Relaxed surfaces of Ba3W2Sc2O12 (Pn-3m)

Miller indices refer to the conventional cell with roughly a = 8.1 Å. A slab's termination, or an adsorbate's site, needn't be the most stable one. Unless it was free, the lattice is the bulk crystal's, which may come from another functional.

A (100) slab (12 Ba, 48 O, 8 Sc and 8 W atoms), relaxed in r2SCAN with the first 38 atoms held:
76
Lattice="8.1073 0 0 0 8.1073 0 0 0 30.122" pbc="T T F"
W 0 0 11.991
Sc 4.054 0 11.991
O 6.178 0.037 12.027
O 8.07 1.93 11.954
O 4.091 2.124 11.954
O 5.983 4.017 12.027
Sc 0 4.054 11.991
O 2.124 4.091 11.954
W 4.054 4.054 11.991
O 4.017 5.983 12.027
O 0.037 6.178 12.027
O 1.93 8.07 11.954
O 4.091 4.091 13.92
O 8.07 8.07 13.92
Ba 6.08 2.027 14.017
Ba 2.027 6.08 14.017
Ba 6.08 6.08 14.017
O 8.07 4.091 14.115
O 4.091 8.07 14.115
Sc 0 0 16.044
W 4.054 0 16.044
O 5.983 0.037 16.007
O 6.178 4.017 16.007
W 0 4.054 16.044
Sc 4.054 4.054 16.044
O 0.037 5.983 16.007
O 4.017 6.178 16.007
O 4.091 1.93 16.081
O 8.07 2.124 16.081
O 1.93 4.091 16.081
O 2.124 8.07 16.081
O 4.017 0.037 17.974
O 0.037 4.017 17.974
Ba 2.027 2.027 18.071
Ba 6.08 2.027 18.071
Ba 2.027 6.08 18.071
O 0.037 0.037 18.168
O 4.017 4.017 18.168
O 5.934 0.044 7.766
O 6.227 4.01 7.766
O 0.044 5.934 7.766
O 4.01 6.227 7.766
O 2.161 0.008 7.897
O 4.045 1.892 7.897
O 0.008 2.161 7.897
O 1.892 4.045 7.897
Sc 4.105 4.105 7.974
Sc 8.056 8.056 7.974
W 8.078 4.083 8.062
W 4.083 8.078 8.062
O 0.028 0.028 9.945
Ba 2.027 2.027 9.925
Ba 6.08 2.027 9.937
O 4.026 4.026 9.945
O 8.097 4.064 9.864
Ba 2.027 6.08 9.937
O 4.064 8.097 9.864
O 6.189 0.061 20.109
O 8.069 1.935 20.098
O 4.092 2.119 20.098
O 5.972 3.992 20.109
O 2.119 4.092 20.098
O 3.992 5.972 20.109
O 0.061 6.189 20.109
O 1.935 8.069 20.098
W 0.002 0.002 20.169
Sc 4.05 0.004 20.243
Sc 0.004 4.05 20.243
W 4.051 4.051 20.169
O 4.129 4.129 22.026
Ba 6.08 6.08 22.032
O 8.032 8.032 22.026
Ba 6.08 2.027 22.135
Ba 2.027 6.08 22.135
O 7.912 4.249 22.183
O 4.249 7.912 22.183

A (100) slab (12 Ba, 48 O, 8 Sc and 8 W atoms), relaxed in r2SCAN with the first 26 atoms held:
76
Lattice="8.1073 0 0 0 8.1073 0 0 0 32.0146" pbc="T T F"
O 4.091 4.091 13.883
O 8.07 8.07 13.883
Ba 6.08 2.027 13.98
Ba 2.027 6.08 13.98
Ba 6.08 6.08 13.98
O 8.07 4.091 14.078
O 4.091 8.07 14.078
Sc 0 0 16.007
W 4.054 0 16.007
O 5.983 0.037 15.97
O 4.091 1.93 16.044
O 8.07 2.124 16.044
O 6.178 4.017 15.97
W 0 4.054 16.007
O 1.93 4.091 16.044
Sc 4.054 4.054 16.007
O 0.037 5.983 15.97
O 4.017 6.178 15.97
O 2.124 8.07 16.044
O 4.017 0.037 17.937
O 0.037 4.017 17.937
Ba 2.027 2.027 18.034
Ba 6.08 2.027 18.034
Ba 2.027 6.08 18.034
O 0.037 0.037 18.131
O 4.017 4.017 18.131
O 1.737 3.96 7.262
O 7.593 1.832 7.641
O 1.007 7.079 7.823
W 0.212 3.467 7.954
Sc 7.534 7.842 8.234
Ba 3.122 6.036 8.638
O 5.284 7.771 8.79
O 4.214 0.091 9.737
O 8.072 3.981 9.655
Ba 5.964 2.056 10.033
O 8.011 0.185 10.083
Ba 2.127 1.89 10.058
O 4.006 3.926 10.057
O 8.076 1.971 11.922
O 4.078 2.077 11.938
O 2.108 4.047 11.933
W 4.016 4.089 11.922
O 1.923 8.077 11.883
O 6.16 0.05 12.041
Sc 0.023 4.025 11.982
O 5.985 4.006 11.975
O 4.033 5.979 11.961
O 8.085 6.195 11.992
W 0.02 8.061 11.97
Sc 4.093 8.09 11.999
O 4.031 2.141 20.023
Sc 0.039 4.036 20.016
W 4.074 4.008 20.045
O 2.106 4.104 19.974
O 1.931 8.059 20.039
Sc 4.076 8.079 20.032
W 8.07 0.036 20.093
O 8.087 1.925 20.053
O 5.976 4.023 20.132
O 4.023 6.024 20.093
O 0.025 6.131 20.077
O 6.162 8.101 20.082
O 3.958 4.238 21.931
Ba 6.18 5.944 21.957
Ba 1.91 6.109 21.982
O 8.06 7.98 21.957
O 0.161 4.145 22.278
O 4.018 8.035 22.36
O 1.23 3.718 23.225
Ba 7.176 1.982 23.377
Sc 3.48 3.788 23.781
W 4.265 7.52 24.06
O 5.061 3.025 24.192
O 3.539 5.885 24.374
O 5.79 8.013 24.752

A (310) slab (24 Ba, 96 O, 16 Sc and 16 W atoms), relaxed in r2SCAN with the first 58 atoms held:
152
Lattice="8.1073 0 0 0 25.6376 0 0 0 26.0698" pbc="T T F"
Ba 2.027 5.128 11.185
Ba 6.08 5.128 11.185
Sc 0 11.537 11.185
W 4.054 11.537 11.185
O 5.983 11.49 11.162
O 2.124 11.584 11.209
Ba 2.027 17.946 11.185
Ba 6.08 17.946 11.185
O 2.124 24.309 11.162
Sc 0 24.356 11.185
W 4.054 24.356 11.185
O 5.983 24.402 11.209
O 8.07 3.209 11.722
O 0.037 16.028 11.722
O 4.091 9.718 11.83
O 4.017 22.537 11.83
O 4.091 3.27 11.907
O 8.07 9.533 11.892
O 4.017 16.089 11.907
O 0.037 22.352 11.892
O 6.178 7.715 12.42
O 1.93 20.533 12.42
Ba 6.08 1.282 12.467
W 0 7.691 12.467
O 1.93 7.668 12.514
Sc 4.054 7.691 12.467
Ba 2.027 14.101 12.467
W 0 20.51 12.467
Sc 4.054 20.51 12.467
O 6.178 20.487 12.514
O 0.037 5.849 13.042
O 4.017 12.112 13.028
O 8.07 18.668 13.042
O 4.091 24.931 13.028
O 4.017 5.665 13.104
O 4.091 18.483 13.104
O 0.037 12.174 13.212
O 8.07 24.992 13.212
Sc 0 3.846 13.749
W 4.054 3.846 13.749
O 5.983 3.799 13.726
Ba 2.027 10.255 13.749
Ba 6.08 10.255 13.749
O 2.124 16.618 13.726
Sc 0 16.664 13.749
W 4.054 16.664 13.749
Ba 2.027 23.074 13.749
Ba 6.08 23.074 13.749
O 2.124 3.892 13.772
O 5.983 16.711 13.772
O 0.037 8.336 14.286
O 8.07 21.155 14.286
O 4.091 2.027 14.394
O 4.017 14.846 14.394
O 8.07 1.842 14.456
O 4.017 8.398 14.471
O 0.037 14.661 14.456
O 4.091 21.217 14.471
O 4.174 7.167 7.122
O 3.944 19.808 7.121
O 4.13 1.368 8.103
O 8.03 1.749 8.177
O 0.075 14.544 8.185
Ba 2.032 0.078 8.614
Ba 6.101 25.468 8.591
O 2.104 6.413 8.683
W 3.962 6.379 8.653
Ba 1.89 12.462 8.663
W 4.119 19.098 8.686
O 5.989 19.151 8.718
Sc 8.076 6.207 8.78
O 6.149 6.633 8.758
Ba 6.144 12.795 8.756
Sc 0.035 19.046 8.806
O 1.994 19.33 8.793
O 4.174 4.605 8.958
O 3.975 17.295 9.018
O 7.956 11.163 9.196
O 0.023 17.215 9.345
O 0.211 23.809 9.283
O 8.068 4.432 9.367
O 4.101 11.066 9.359
O 3.99 23.785 9.392
Sc 4.102 2.47 9.619
Ba 2.008 22.044 9.716
W 0.012 2.465 9.832
O 1.897 2.59 9.837
Ba 6.101 9.029 9.825
W 0.027 15.304 9.83
O 6.174 15.354 9.808
O 1.99 15.36 9.921
O 6.165 2.558 9.99
Sc 4.101 15.382 10.06
O 4.104 7.166 10.369
O 4.009 13.419 10.435
O 4.02 19.861 10.427
O 8.052 0.739 10.604
O 0.071 13.572 10.597
O 4.09 0.523 10.666
O 0.025 7.088 10.652
O 8.074 19.849 10.667
W 0.001 0.048 15.003
Sc 4.031 0.079 15.016
Ba 2.109 6.517 15.019
O 6.188 12.747 15.043
O 1.934 12.871 15.003
Ba 6.166 19.184 15.002
O 1.922 25.453 15.032
O 6.202 25.616 15.05
Sc 4.055 12.817 15.068
W 8.093 12.782 15.064
O 4.098 10.842 15.612
O 4.026 17.323 15.573
O 4.1 4.376 15.655
O 0.01 10.971 15.69
O 0.036 23.691 15.724
O 8.093 17.206 15.914
O 8.097 4.252 15.966
O 4.089 23.602 15.964
Sc 7.983 8.9 16.217
Sc 0.06 21.779 16.21
W 4.077 21.763 16.183
Ba 2.061 2.613 16.285
O 2.094 9.006 16.276
Ba 6.091 15.3 16.294
O 5.959 21.751 16.309
Ba 6.033 2.42 16.435
W 3.961 9.095 16.441
O 6.054 9.221 16.368
Ba 2.054 15.06 16.508
O 2.184 21.967 16.501
O 0.145 0.621 16.804
O 8.023 13.488 16.817
O 3.804 0.767 16.895
O 4.102 7.255 16.879
O 4.231 13.629 16.904
Sc 4.132 5.434 17.335
O 0.042 7.069 17.269
Sc 4.06 18.289 17.33
O 8.074 19.911 17.294
O 4.03 20.249 17.252
O 2.072 5.118 17.377
O 5.975 17.997 17.371
W 0.159 18.108 17.526
Ba 2.094 24.677 17.529
O 6.163 5.003 17.624
W 8.058 5.27 17.551
Ba 5.839 11.654 17.6
O 1.997 17.884 17.627
O 4.083 9.777 18.07
O 7.903 17.275 18.998
O 0.189 4.555 19.109

A (210) slab (18 Ba, 72 O, 12 Sc and 12 W atoms), relaxed in r2SCAN with the first 57 atoms held:
114
Lattice="8.1073 0 0 0 18.1285 0 0 0 29.2824" pbc="T T F"
O 4.091 1.709 12.339
O 8.07 1.883 12.252
Ba 2.027 6.345 12.329
Ba 6.08 6.345 12.329
O 4.091 10.981 12.318
Ba 2.027 15.409 12.329
O 8.07 10.807 12.405
O 8.07 4.522 13.132
Sc 0 0 13.235
W 4.054 0 13.235
W 0 9.064 13.235
Sc 4.054 9.064 13.235
O 6.178 9.081 13.186
O 4.017 13.52 13.165
O 2.124 18.079 13.219
O 5.983 0.05 13.252
O 4.091 4.609 13.306
O 1.93 9.048 13.285
O 0.037 13.607 13.339
Ba 6.08 2.719 14.141
O 0.037 7.322 14.065
Ba 2.027 11.784 14.141
Ba 6.08 11.784 14.141
O 4.017 16.419 14.131
O 4.017 7.148 14.152
O 0.037 16.245 14.218
O 0.037 9.96 14.944
O 4.091 0.83 14.977
Sc 0 5.439 15.048
W 4.054 5.439 15.048
O 5.983 5.389 15.031
W 0 14.503 15.048
O 1.93 14.519 14.998
Sc 4.054 14.503 15.048
O 2.124 5.488 15.064
O 4.017 10.047 15.118
O 6.178 14.486 15.097
O 8.07 0.917 15.151
O 4.091 3.729 15.944
O 8.07 12.76 15.878
O 8.07 3.555 16.031
Ba 2.027 8.158 15.954
O 4.091 12.586 15.965
Ba 2.027 17.222 15.954
Ba 6.08 17.222 15.954
O 6.178 1.829 16.811
O 4.017 6.268 16.79
O 2.124 10.828 16.844
O 8.07 15.399 16.757
W 0 1.813 16.861
O 1.93 1.796 16.91
Sc 4.054 1.813 16.861
Sc 0 10.877 16.861
W 4.054 10.877 16.861
O 5.983 10.927 16.877
O 4.091 15.486 16.931
O 0.037 6.355 16.964
O 0.124 15.19 7.933
Ba 1.903 13.243 8.827
O 0.086 17.942 8.768
Ba 6.19 13.544 8.863
W 0.113 16.247 9.395
O 6.172 16.271 9.423
O 7.962 12 9.514
O 2.133 16.315 9.491
O 4.139 11.911 9.688
O 8.055 2.713 9.778
Sc 4.191 16.181 9.904
O 4.049 14.39 10.445
Ba 1.833 0.902 10.464
Ba 6.345 0.85 10.464
O 0.149 14.628 10.502
O 8.021 5.351 10.629
Ba 6.073 9.762 10.567
W 0.044 3.709 11.282
O 2.016 3.689 11.25
O 0.13 17.263 11.296
O 5.986 3.62 11.359
W 4.073 12.589 11.437
Sc 8.094 12.641 11.419
O 2.149 12.746 11.394
O 5.977 12.677 11.439
O 4.056 17.417 11.411
O 4.275 8.023 11.524
O 8.045 8.232 11.58
Sc 4.008 3.514 11.71
O 4.008 9.041 17.625
O 3.965 18.127 17.661
O 0.004 0.118 17.768
Ba 2.069 4.531 17.776
Ba 6.066 4.528 17.769
O 0.02 9.024 17.977
Ba 5.654 13.528 17.967
W 8.102 7.283 18.504
Sc 4.159 7.413 18.529
O 4.077 11.644 18.477
Sc 8.095 16.374 18.46
O 8.099 2.762 18.582
O 1.87 7.271 18.709
O 6.077 16.247 18.656
O 2.002 16.479 18.731
O 4.012 2.832 18.838
O 6.256 7.247 18.826
W 4.054 16.314 18.84
Ba 2.262 0.899 19.631
O 0.037 5.612 19.561
O 4.028 14.733 19.587
O 3.979 5.581 19.822
O 4.067 17.403 20.246
Sc 0.048 3.842 20.294
O 2.018 3.538 20.382
O 6.002 3.75 20.405
W 4.135 3.894 20.464
O 3.959 3.605 22.152

A (110) slab (12 Ba, 48 O, 8 Sc and 8 W atoms), relaxed in r2SCAN with the first 30 atoms held:
76
Lattice="8.1073 0 0 0 11.4655 0 0 0 27.1279" pbc="T T F"
Ba 2.027 0 12.105
O 2.124 2.814 12.105
Sc 0 2.866 12.105
W 4.054 2.866 12.105
O 5.983 2.919 12.105
Ba 6.08 5.733 12.105
O 5.983 8.547 12.105
Sc 0 8.599 12.105
W 4.054 8.599 12.105
O 2.124 8.651 12.105
O 4.017 1.528 13.495
O 4.091 4.205 13.495
O 4.091 7.261 13.495
O 4.017 9.937 13.495
O 0.037 1.391 13.633
O 8.07 4.342 13.633
O 8.07 7.123 13.633
O 0.037 10.075 13.633
O 1.93 0 14.919
O 6.178 5.733 14.919
W 0 0 14.971
Sc 4.054 0 14.971
O 6.178 0 15.023
Ba 2.027 2.866 14.971
Ba 6.08 2.866 14.971
W 0 5.733 14.971
O 1.93 5.733 15.023
Sc 4.054 5.733 14.971
Ba 2.027 8.599 14.971
Ba 6.08 8.599 14.971
O 0.096 1.387 7.917
O 8.011 4.346 7.917
O 8.011 7.12 7.917
O 0.096 10.078 7.917
O 6.146 0 9.045
W 8.096 0 9.043
W 0.012 5.733 9.043
O 1.962 5.733 9.045
O 2.153 0 9.112
O 5.955 5.733 9.112
Ba 1.848 2.86 9.209
Ba 6.259 2.872 9.209
Ba 1.848 8.605 9.209
Ba 6.259 8.593 9.209
Sc 4.129 0 9.531
Sc 3.979 5.733 9.531
O 0.119 1.398 10.537
O 7.988 4.334 10.537
O 7.988 7.131 10.537
O 0.119 10.067 10.537
O 4.054 1.591 10.594
O 4.053 4.142 10.594
O 4.053 7.323 10.594
O 4.054 9.875 10.594
O 0.009 1.373 16.317
O 4.12 1.528 16.301
O 3.987 4.204 16.301
O 8.098 4.359 16.317
O 8.098 7.106 16.317
O 3.987 7.261 16.301
O 4.12 9.937 16.301
O 0.009 10.092 16.317
Sc 0 2.866 17.619
Sc 0 8.599 17.619
O 6.094 2.739 17.796
O 2.013 2.993 17.796
O 2.013 8.472 17.796
O 6.094 8.726 17.796
Ba 5.731 0 17.946
Ba 2.377 5.733 17.946
W 4.054 2.866 17.955
W 4.054 8.599 17.955
O 4.014 1.507 19.058
O 4.093 4.226 19.058
O 4.093 7.24 19.058
O 4.014 9.959 19.058
